Relaxed structures: amorphous Si0.8La0.2O1.38N0.35 on 4H-SiC

The learned potential PET-MAD made the insulator by melting and quenching. DFT then relaxed each cell, the stacks only partly.

A periodic stack with two interfaces, and hydrogen caps where the channel is cut (C120H24La8N16O64Si152), relaxed in r2SCAN:
384
Lattice="9.2284 5.328 0 -9.2284 5.328 0 0 0 46.3896" pbc="T T T"
Si 6.187 5.277 0.05
Si -1.482 7.968 0.052
Si 1.544 8.001 0.055
Si -3.064 5.337 0.397
C 0.008 1.773 0.523
C 3.075 1.778 0.581
C -4.606 4.417 0.57
C -1.502 4.443 0.598
C 4.626 4.429 0.623
C -7.688 4.455 0.607
C -3.064 7.119 0.647
C 3.089 7.117 0.638
C 6.181 7.076 0.612
C 1.566 4.459 0.655
C 0.023 7.088 0.697
C -1.509 9.744 0.685
Si -0.001 1.767 2.46
Si 3.069 1.779 2.476
Si -7.696 4.449 2.492
Si -4.621 4.429 2.522
Si -1.524 4.436 2.537
Si 1.548 4.449 2.513
Si 4.609 4.439 2.5
Si 0.009 7.1 2.539
Si 3.081 7.101 2.505
Si 6.158 7.093 2.487
Si -1.526 9.766 2.53
Si -3.076 7.116 2.554
C -1.538 0.888 3.142
C 1.538 0.888 3.142
C -6.152 3.552 3.142
C -3.076 3.552 3.142
C 0 3.552 3.142
C 3.076 3.552 3.142
C 6.152 3.552 3.142
C -4.614 6.216 3.142
C -1.538 6.216 3.142
C 1.538 6.216 3.142
C 4.614 6.216 3.142
C 0 8.88 3.142
Si -1.538 0.888 5.036
Si 1.538 0.888 5.036
Si -6.152 3.552 5.036
Si -3.076 3.552 5.036
Si 0 3.552 5.036
Si 3.076 3.552 5.036
Si 6.152 3.552 5.036
Si -4.614 6.216 5.036
Si -1.538 6.216 5.036
Si 1.538 6.216 5.036
Si 4.614 6.216 5.036
Si 0 8.88 5.036
C -3.076 1.776 5.666
C 0 1.776 5.666
C 3.076 1.776 5.666
C -7.69 4.44 5.666
C -4.614 4.44 5.666
C -1.538 4.44 5.666
C 1.538 4.44 5.666
C 4.614 4.44 5.666
C 7.69 4.44 5.666
C -3.076 7.104 5.666
C 0 7.104 5.666
C 3.076 7.104 5.666
Si -3.076 1.776 7.554
Si 0 1.776 7.554
Si 3.076 1.776 7.554
Si -7.69 4.44 7.554
Si -4.614 4.44 7.554
Si -1.538 4.44 7.554
Si 1.538 4.44 7.554
Si 4.614 4.44 7.554
Si 7.69 4.44 7.554
Si -3.076 7.104 7.554
Si 0 7.104 7.554
Si 3.076 7.104 7.554
C 0 0 8.178
C -4.614 2.664 8.178
C -1.538 2.664 8.178
C 1.538 2.664 8.178
C 4.614 2.664 8.178
C -6.152 5.328 8.178
C -3.076 5.328 8.178
C 0 5.328 8.178
C 3.076 5.328 8.178
C 6.152 5.328 8.178
C -1.538 7.992 8.178
C 1.538 7.992 8.178
Si 0 0 10.071
Si -4.614 2.664 10.071
Si -1.538 2.664 10.071
Si 1.538 2.664 10.071
Si 4.614 2.664 10.071
Si -6.152 5.328 10.071
Si -3.076 5.328 10.071
Si 0 5.328 10.071
Si 3.076 5.328 10.071
Si 6.152 5.328 10.071
Si -1.538 7.992 10.071
Si 1.538 7.992 10.071
C -3.076 1.776 10.702
C 0 1.776 10.702
C 3.076 1.776 10.702
C -7.69 4.44 10.702
C -4.614 4.44 10.702
C -1.538 4.44 10.702
C 1.538 4.44 10.702
C 4.614 4.44 10.702
C 7.69 4.44 10.702
C -3.076 7.104 10.702
C 0 7.104 10.702
C 3.076 7.104 10.702
H -3.076 1.776 11.772
H 0 1.776 11.772
H 3.076 1.776 11.772
H -7.69 4.44 11.772
H -4.614 4.44 11.772
H -1.538 4.44 11.772
H 1.538 4.44 11.772
H 4.614 4.44 11.772
H 7.69 4.44 11.772
H -3.076 7.104 11.772
H 0 7.104 11.772
H 3.076 7.104 11.772
H -3.076 1.776 15.632
H 0 1.776 15.632
H 3.076 1.776 15.632
H -7.69 4.44 15.632
H -4.614 4.44 15.632
H -1.538 4.44 15.632
H 1.538 4.44 15.632
H 4.614 4.44 15.632
H 7.69 4.44 15.632
H -3.076 7.104 15.632
H 0 7.104 15.632
H 3.076 7.104 15.632
C -3.076 1.776 16.702
C 0 1.776 16.702
C 3.076 1.776 16.702
C -7.69 4.44 16.702
C -4.614 4.44 16.702
C -1.538 4.44 16.702
C 1.538 4.44 16.702
C 4.614 4.44 16.702
C 7.69 4.44 16.702
C -3.076 7.104 16.702
C 0 7.104 16.702
C 3.076 7.104 16.702
Si 0 0 17.333
Si -4.614 2.664 17.333
Si -1.538 2.664 17.333
Si 1.538 2.664 17.333
Si 4.614 2.664 17.333
Si -6.152 5.328 17.333
Si -3.076 5.328 17.333
Si 0 5.328 17.333
Si 3.076 5.328 17.333
Si 6.152 5.328 17.333
Si -1.538 7.992 17.333
Si 1.538 7.992 17.333
C 0 0 19.227
C -4.614 2.664 19.227
C -1.538 2.664 19.227
C 1.538 2.664 19.227
C 4.614 2.664 19.227
C -6.152 5.328 19.227
C -3.076 5.328 19.227
C 0 5.328 19.227
C 3.076 5.328 19.227
C 6.152 5.328 19.227
C -1.538 7.992 19.227
C 1.538 7.992 19.227
Si -3.076 1.776 19.85
Si 0 1.776 19.85
Si 3.076 1.776 19.85
Si -7.69 4.44 19.85
Si -4.614 4.44 19.85
Si -1.538 4.44 19.85
Si 1.538 4.44 19.85
Si 4.614 4.44 19.85
Si 7.69 4.44 19.85
Si -3.076 7.104 19.85
Si 0 7.104 19.85
Si 3.076 7.104 19.85
C -3.076 1.776 21.738
C 0 1.776 21.738
C 3.076 1.776 21.738
C -7.69 4.44 21.738
C -4.614 4.44 21.738
C -1.538 4.44 21.738
C 1.538 4.44 21.738
C 4.614 4.44 21.738
C 7.69 4.44 21.738
C -3.076 7.104 21.738
C 0 7.104 21.738
C 3.076 7.104 21.738
Si -1.538 0.888 22.369
Si 1.538 0.888 22.369
Si -6.152 3.552 22.369
Si -3.076 3.552 22.369
Si 0 3.552 22.369
Si 3.076 3.552 22.369
Si 6.152 3.552 22.369
Si -4.614 6.216 22.369
Si -1.538 6.216 22.369
Si 1.538 6.216 22.369
Si 4.614 6.216 22.369
Si 0 8.88 22.369
C -1.538 0.888 24.262
C 1.538 0.888 24.262
C -6.152 3.552 24.262
C -3.076 3.552 24.262
C 0 3.552 24.262
C 3.076 3.552 24.262
C 6.152 3.552 24.262
C -4.614 6.216 24.262
C -1.538 6.216 24.262
C 1.538 6.216 24.262
C 4.614 6.216 24.262
C 0 8.88 24.262
Si 6.151 7.1 24.843
Si -0.006 1.768 24.876
Si 3.071 1.782 24.927
Si -4.611 4.443 24.913
Si -1.547 4.448 24.926
Si 1.535 4.445 24.886
Si 4.605 4.444 24.894
Si -3.084 7.083 24.925
Si 0.002 7.112 24.86
Si 3.075 7.103 24.864
Si -1.541 9.761 24.884
Si 1.54 9.764 24.855
C 0.001 7.138 26.715
C 3.069 7.105 26.738
C 6.146 7.093 26.686
C 1.54 9.762 26.708
C -0.036 1.745 26.757
C -4.629 4.432 26.841
C 1.512 4.462 26.77
C 4.58 4.461 26.794
C -3.111 7.053 26.84
C -1.56 9.739 26.799
C 3.042 1.8 26.872
C -1.56 4.451 26.873
Si 6.135 5.33 27.324
Si 1.553 7.999 27.342
Si 4.615 7.955 27.326
Si 0.007 10.618 27.343
Si -1.565 2.644 27.357
Si 1.444 2.699 27.398
Si -6.185 5.324 27.399
Si -0.009 5.393 27.388
Si 3.031 5.355 27.396
Si -1.558 7.936 27.362
Si 4.614 2.695 27.483
Si -3.127 5.28 27.623
O 0.972 2.92 28.937
O -1.82 2.508 28.979
O -6.365 5.176 29.032
O 6.188 5.504 29.009
O 2.882 5.571 29.036
O 0.048 5.768 28.962
O 4.77 7.707 28.96
O -1.506 7.777 29.009
O 0.215 10.43 28.97
O 4.767 2.882 29.057
N 1.676 8.086 29.136
O -3.254 5.099 29.293
Si 6.134 7.059 29.606
Si -7.67 4.438 29.659
Si 2.455 6.774 30.036
Si -0.442 6.986 30.043
Si 0.979 2.645 30.52
O 2.384 1.91 30.682
La 6.011 3.63 30.761
Si -3.701 4.954 30.931
O 1.117 6.557 31.008
O -0.31 1.849 31.056
O -1.123 5.892 31.091
O -0.688 8.295 31.143
O -4.894 3.83 31.192
O -7.905 4.574 31.241
O 3.512 6.805 31.238
O -4.321 6.424 31.269
N 6.128 7.009 31.309
O 0.959 4.018 31.358
Si 0.243 5.36 31.792
Si -5.649 7.271 31.764
O 4.214 3.39 31.994
Si 4.636 7.735 31.956
Si -1.52 1.462 32.07
O -2.73 4.431 32.113
O 7.909 5.146 32.095
Si -0.018 9.459 32.06
O -6.409 6.558 32.995
O 0.187 5.466 33.369
O -1.474 2.16 33.482
O 0.385 9.098 33.528
O 4.433 7.627 33.589
La -2.031 4.147 34.26
Si -6.148 6.671 34.563
O -4.767 5.765 34.82
O 2.473 6.017 34.79
O 3.492 2.919 34.866
Si 0.82 5.716 34.935
Si 3.442 7.363 34.951
O 2.416 8.602 35.044
Si 0.763 8.72 35.085
O 0.179 7.188 35.212
O -7.343 6.096 35.42
N 0.016 4.416 35.638
O -3.349 7.604 36.001
Si 4.381 3.113 36.217
Si -4.242 6.186 36.313
N 0.094 9.686 36.254
N 4.435 7.283 36.425
O -2.036 2.992 36.72
O 4.626 4.605 36.663
Si -8.299 5.745 36.746
O 0.16 1.859 36.898
Si -0.333 3.379 36.929
N -3.787 4.805 37.071
Si -3.631 3.056 37.168
N -5.36 7.138 37.186
Si 3.978 5.869 37.51
O 2.368 5.606 37.625
O 0.003 6.676 37.785
La -1.336 8.405 37.834
N -7.452 5.537 38.239
O 0.189 4.095 38.329
Si 0.938 5.602 38.463
Si -6.218 6.679 38.608
O -3.856 3.202 38.817
Si -3.826 4.883 38.829
O 4.64 6.004 38.919
O -0.602 10.003 39.086
O 2.555 2.717 39.297
O -2.405 5.362 39.364
N -5.03 5.814 39.521
Si 0.922 10.106 39.636
O 1.194 5.918 40.069
N 1.5 8.584 40.202
O -1.064 7.221 40.257
La 3.835 7.448 40.637
Si -1.977 5.985 40.833
Si 0.506 7.355 40.834
O -8.175 5.812 40.909
La 1.151 2.833 40.986
Si -4.88 5.938 41.264
O -3.336 6.637 41.527
O -1.462 4.781 41.747
N -4.865 4.359 41.852
O -5.842 7.087 41.866
O 1.904 4.308 42.507
O 4.733 5.976 42.466
N 0.262 7.455 42.455
O 7.196 4.199 42.576
O 2.832 7.477 42.687
La 4.873 3.634 42.752
La -7.267 4.323 42.854
La -3.1 4.193 43.451
Si 3.851 6.686 43.668
Si 0.082 7.147 44.03
Si 1.644 4.571 44.056
Si -1.582 9.587 44.077
N 3.08 5.389 44.635
N 0.248 5.501 44.64
N 4.649 7.815 44.63
O -1.653 2.869 44.692
O -6.177 5.256 44.704
O -4.482 7.896 44.737
N -1.319 7.971 44.728
O -0.238 10.45 44.662
O 1.54 3.062 44.753
O 6.35 4.993 44.83
O 1.345 7.985 44.821
Si -1.552 2.653 46.27
Si -6.164 5.337 46.29
Si 4.639 7.918 46.295
Si -4.615 7.982 46.321
Si -0.015 10.626 46.334
Si 1.553 2.712 46.36
Si 0.061 5.356 46.38
Si 3.118 5.355 46.379

A periodic stack with two interfaces, and hydrogen caps where the channel is cut (C120H24La8N16O64Si152), relaxed in r2SCAN:
384
Lattice="9.2284 5.328 0 -9.2284 5.328 0 0 0 46.8634" pbc="T T T"
Si 0.014 0.062 0.032
Si -3.026 5.281 0.011
Si 1.524 8.004 0.015
Si -1.501 2.664 0.079
Si 1.509 2.685 0.052
Si 0.012 5.327 0.082
Si 4.575 8.005 0.108
C 4.63 4.434 0.492
C 3.071 1.795 0.616
C -7.68 4.455 0.589
C -4.624 4.467 0.612
C 7.67 4.493 0.559
C -3.067 7.09 0.581
C -0.029 7.136 0.598
C 3.041 7.081 0.628
C -3.084 1.816 0.661
C 0.01 1.786 0.732
C -1.514 4.434 0.678
C 1.54 4.444 0.714
Si -3.073 1.779 2.532
Si 3.076 1.779 2.506
Si -7.685 4.446 2.502
Si -4.617 4.45 2.512
Si -1.532 4.436 2.541
Si 4.619 4.436 2.467
Si 7.682 4.453 2.488
Si -3.075 7.1 2.494
Si -0.008 7.111 2.507
Si 3.064 7.093 2.519
Si 0.004 1.779 2.56
Si 1.54 4.437 2.55
C -1.538 0.888 3.142
C 1.538 0.888 3.142
C -6.152 3.552 3.142
C -3.076 3.552 3.142
C 0 3.552 3.142
C 3.076 3.552 3.142
C 6.152 3.552 3.142
C -4.614 6.216 3.142
C -1.538 6.216 3.142
C 1.538 6.216 3.142
C 4.614 6.216 3.142
C 0 8.88 3.142
Si -1.538 0.888 5.036
Si 1.538 0.888 5.036
Si -6.152 3.552 5.036
Si -3.076 3.552 5.036
Si 0 3.552 5.036
Si 3.076 3.552 5.036
Si 6.152 3.552 5.036
Si -4.614 6.216 5.036
Si -1.538 6.216 5.036
Si 1.538 6.216 5.036
Si 4.614 6.216 5.036
Si 0 8.88 5.036
C -3.076 1.776 5.666
C 0 1.776 5.666
C 3.076 1.776 5.666
C -7.69 4.44 5.666
C -4.614 4.44 5.666
C -1.538 4.44 5.666
C 1.538 4.44 5.666
C 4.614 4.44 5.666
C 7.69 4.44 5.666
C -3.076 7.104 5.666
C 0 7.104 5.666
C 3.076 7.104 5.666
Si -3.076 1.776 7.554
Si 0 1.776 7.554
Si 3.076 1.776 7.554
Si -7.69 4.44 7.554
Si -4.614 4.44 7.554
Si -1.538 4.44 7.554
Si 1.538 4.44 7.554
Si 4.614 4.44 7.554
Si 7.69 4.44 7.554
Si -3.076 7.104 7.554
Si 0 7.104 7.554
Si 3.076 7.104 7.554
C 0 0 8.178
C -4.614 2.664 8.178
C -1.538 2.664 8.178
C 1.538 2.664 8.178
C 4.614 2.664 8.178
C -6.152 5.328 8.178
C -3.076 5.328 8.178
C 0 5.328 8.178
C 3.076 5.328 8.178
C 6.152 5.328 8.178
C -1.538 7.992 8.178
C 1.538 7.992 8.178
Si 0 0 10.071
Si -4.614 2.664 10.071
Si -1.538 2.664 10.071
Si 1.538 2.664 10.071
Si 4.614 2.664 10.071
Si -6.152 5.328 10.071
Si -3.076 5.328 10.071
Si 0 5.328 10.071
Si 3.076 5.328 10.071
Si 6.152 5.328 10.071
Si -1.538 7.992 10.071
Si 1.538 7.992 10.071
C -3.076 1.776 10.702
C 0 1.776 10.702
C 3.076 1.776 10.702
C -7.69 4.44 10.702
C -4.614 4.44 10.702
C -1.538 4.44 10.702
C 1.538 4.44 10.702
C 4.614 4.44 10.702
C 7.69 4.44 10.702
C -3.076 7.104 10.702
C 0 7.104 10.702
C 3.076 7.104 10.702
H -3.076 1.776 11.772
H 0 1.776 11.772
H 3.076 1.776 11.772
H -7.69 4.44 11.772
H -4.614 4.44 11.772
H -1.538 4.44 11.772
H 1.538 4.44 11.772
H 4.614 4.44 11.772
H 7.69 4.44 11.772
H -3.076 7.104 11.772
H 0 7.104 11.772
H 3.076 7.104 11.772
H -3.076 1.776 15.632
H 0 1.776 15.632
H 3.076 1.776 15.632
H -7.69 4.44 15.632
H -4.614 4.44 15.632
H -1.538 4.44 15.632
H 1.538 4.44 15.632
H 4.614 4.44 15.632
H 7.69 4.44 15.632
H -3.076 7.104 15.632
H 0 7.104 15.632
H 3.076 7.104 15.632
C -3.076 1.776 16.702
C 0 1.776 16.702
C 3.076 1.776 16.702
C -7.69 4.44 16.702
C -4.614 4.44 16.702
C -1.538 4.44 16.702
C 1.538 4.44 16.702
C 4.614 4.44 16.702
C 7.69 4.44 16.702
C -3.076 7.104 16.702
C 0 7.104 16.702
C 3.076 7.104 16.702
Si 0 0 17.333
Si -4.614 2.664 17.333
Si -1.538 2.664 17.333
Si 1.538 2.664 17.333
Si 4.614 2.664 17.333
Si -6.152 5.328 17.333
Si -3.076 5.328 17.333
Si 0 5.328 17.333
Si 3.076 5.328 17.333
Si 6.152 5.328 17.333
Si -1.538 7.992 17.333
Si 1.538 7.992 17.333
C 0 0 19.227
C -4.614 2.664 19.227
C -1.538 2.664 19.227
C 1.538 2.664 19.227
C 4.614 2.664 19.227
C -6.152 5.328 19.227
C -3.076 5.328 19.227
C 0 5.328 19.227
C 3.076 5.328 19.227
C 6.152 5.328 19.227
C -1.538 7.992 19.227
C 1.538 7.992 19.227
Si -3.076 1.776 19.85
Si 0 1.776 19.85
Si 3.076 1.776 19.85
Si -7.69 4.44 19.85
Si -4.614 4.44 19.85
Si -1.538 4.44 19.85
Si 1.538 4.44 19.85
Si 4.614 4.44 19.85
Si 7.69 4.44 19.85
Si -3.076 7.104 19.85
Si 0 7.104 19.85
Si 3.076 7.104 19.85
C -3.076 1.776 21.738
C 0 1.776 21.738
C 3.076 1.776 21.738
C -7.69 4.44 21.738
C -4.614 4.44 21.738
C -1.538 4.44 21.738
C 1.538 4.44 21.738
C 4.614 4.44 21.738
C 7.69 4.44 21.738
C -3.076 7.104 21.738
C 0 7.104 21.738
C 3.076 7.104 21.738
Si -1.538 0.888 22.369
Si 1.538 0.888 22.369
Si -6.152 3.552 22.369
Si -3.076 3.552 22.369
Si 0 3.552 22.369
Si 3.076 3.552 22.369
Si 6.152 3.552 22.369
Si -4.614 6.216 22.369
Si -1.538 6.216 22.369
Si 1.538 6.216 22.369
Si 4.614 6.216 22.369
Si 0 8.88 22.369
C -1.538 0.888 24.262
C 1.538 0.888 24.262
C -6.152 3.552 24.262
C -3.076 3.552 24.262
C 0 3.552 24.262
C 3.076 3.552 24.262
C 6.152 3.552 24.262
C -4.614 6.216 24.262
C -1.538 6.216 24.262
C 1.538 6.216 24.262
C 4.614 6.216 24.262
C 0 8.88 24.262
Si -3.073 1.775 24.884
Si -0.004 1.772 24.943
Si 3.063 1.771 24.919
Si -7.684 4.442 24.915
Si -4.627 4.446 24.876
Si -1.527 4.438 24.882
Si 1.541 4.431 24.909
Si 4.602 4.441 24.856
Si 7.689 4.438 24.891
Si -3.074 7.106 24.866
Si 0.008 7.093 24.872
Si 3.089 7.094 24.884
C 4.582 4.428 26.699
C -4.627 4.459 26.737
C -3.07 7.115 26.744
C 0.03 7.075 26.717
C 3.048 1.761 26.825
C -7.674 4.436 26.811
C -1.518 4.44 26.771
C 1.535 4.406 26.799
C 7.669 4.435 26.786
C 3.132 7.075 26.763
C 6.157 7.098 26.782
C -0.028 1.751 26.943
Si -4.602 2.692 27.334
Si 4.601 2.659 27.305
Si 6.089 5.303 27.341
Si -3.075 5.351 27.28
Si -1.499 7.965 27.346
Si -1.593 2.698 27.441
Si 0.032 5.319 27.415
Si 3.066 5.297 27.436
Si 1.604 7.959 27.371
Si -0.004 10.573 27.45
Si -6.142 5.329 27.53
Si 1.532 2.649 27.575
O 4.614 2.818 28.936
O -3.047 5.282 28.908
O -4.443 2.928 28.982
O 5.789 5.239 28.955
N 1.693 7.775 29.021
N -1.204 7.889 29.021
O -0.065 10.379 29.127
O -1.896 2.923 29.151
N 3.075 5.035 29.201
O -6.087 5.373 29.165
N 0.242 5.395 29.197
N 1.43 2.768 29.326
Si 0.269 7.083 29.592
Si -3.244 3.859 29.655
Si 4.604 4.355 29.69
Si 1.54 4.405 29.837
Si -0.799 9.14 30.112
La -0.52 1.521 30.764
La 3.084 8.37 30.915
N 7.479 4.759 31.045
La -5.823 7.012 30.965
O -3.692 4.293 31.118
N 0.145 7.992 31.059
N 4.77 3.751 31.226
O 1.399 4.364 31.505
O 4.67 6.715 31.455
Si 6.287 3.925 31.935
O -7.912 5.664 32.109
N -2.113 2.177 32.48
Si 5.731 6.526 32.592
Si 0.498 7.632 32.698
O -2.476 7.905 32.7
O 2.094 7.743 32.842
La -2.713 5.598 33.041
Si 0.899 4.8 33.062
O 6.192 5.05 33.161
N -0.141 6.115 33.157
O -5.322 6.917 33.278
Si -8.479 5.145 33.529
O -0.08 9.018 33.523
O 0.028 3.456 33.584
Si -1.13 2.3 33.847
O -4.127 4.035 33.936
O 2.328 4.972 33.908
O -0.346 0.885 34.131
O 4.724 6.638 34.144
O 4.561 3.851 34.702
O -7.427 4.896 34.749
Si 3.71 5.243 34.68
Si -4.937 7.463 34.753
Si -3.844 2.807 34.859
O -3.395 6.945 35.032
O -2.215 2.535 35.06
La -2.082 8.814 35.05
O -5.816 7.287 36.083
N -4.635 2.767 36.31
O 3.512 5.617 36.261
Si 1.462 9.801 36.255
O 0.893 8.289 36.489
O -8.826 5.501 36.958
O -6.44 4.657 37.178
Si 4.329 6.66 37.186
O -1.59 8.16 37.183
Si -5.192 3.714 37.602
O 5.784 6.014 37.654
O -1.913 3.033 37.802
Si -0.128 7.949 37.792
La -5.602 6.843 38.306
N -4.19 4.747 38.434
O 0.173 6.491 38.443
Si -2.35 1.616 38.503
N 3.597 7.554 38.477
Si -8.944 5.377 38.603
Si -2.764 3.985 38.904
O 0.259 9.105 38.911
O -1.159 0.677 39.007
O 1.469 0.856 39.335
O -1.782 5.071 39.536
Si -0.185 5.417 39.627
O 0.659 4.071 39.741
N -3.155 2.437 39.782
Si 4.411 7.531 39.963
O 3.612 2.816 40.276
O 3.832 6.16 40.824
O -0.091 6.208 41.061
La 1.252 2.437 41.245
O -5.271 3.172 41.228
La 4.493 3.776 41.997
Si 3.547 7.191 42.108
Si -0.178 5.543 42.527
O 2.143 7.584 42.74
O -2.589 8.522 42.657
O -1.674 4.987 42.827
N 1.165 4.614 42.924
O -0.099 1.762 42.998
O 3.177 2.056 43.002
O 4.481 6.42 43.194
O -4.243 5.57 43.304
O -0.003 9.26 43.367
O -3.157 3.029 43.488
O -0.279 6.979 43.465
Si -1.378 8.362 43.622
Si -2.969 4.638 43.718
Si 1.017 8.052 43.739
Si -5.304 6.523 44.137
Si 5.434 7.118 44.332
Si -0.019 1.819 44.567
Si 1.394 4.402 44.572
O 6.062 5.806 45.12
O -4.612 7.652 45.149
N 1.293 2.79 45.196
O 2.789 5.077 45.209
O -6.104 5.507 45.163
O 1.527 8.028 45.236
O -1.691 8.2 45.196
O 0.076 0.342 45.293
O -1.36 2.516 45.311
O -2.82 5.069 45.278
O 0.175 5.242 45.332
O 4.49 7.924 45.353
Si 3.029 5.287 46.841
Si -6.152 5.37 46.814
Si 6.138 5.43 46.773
Si -4.612 7.937 46.782
Si -1.569 8.04 46.828
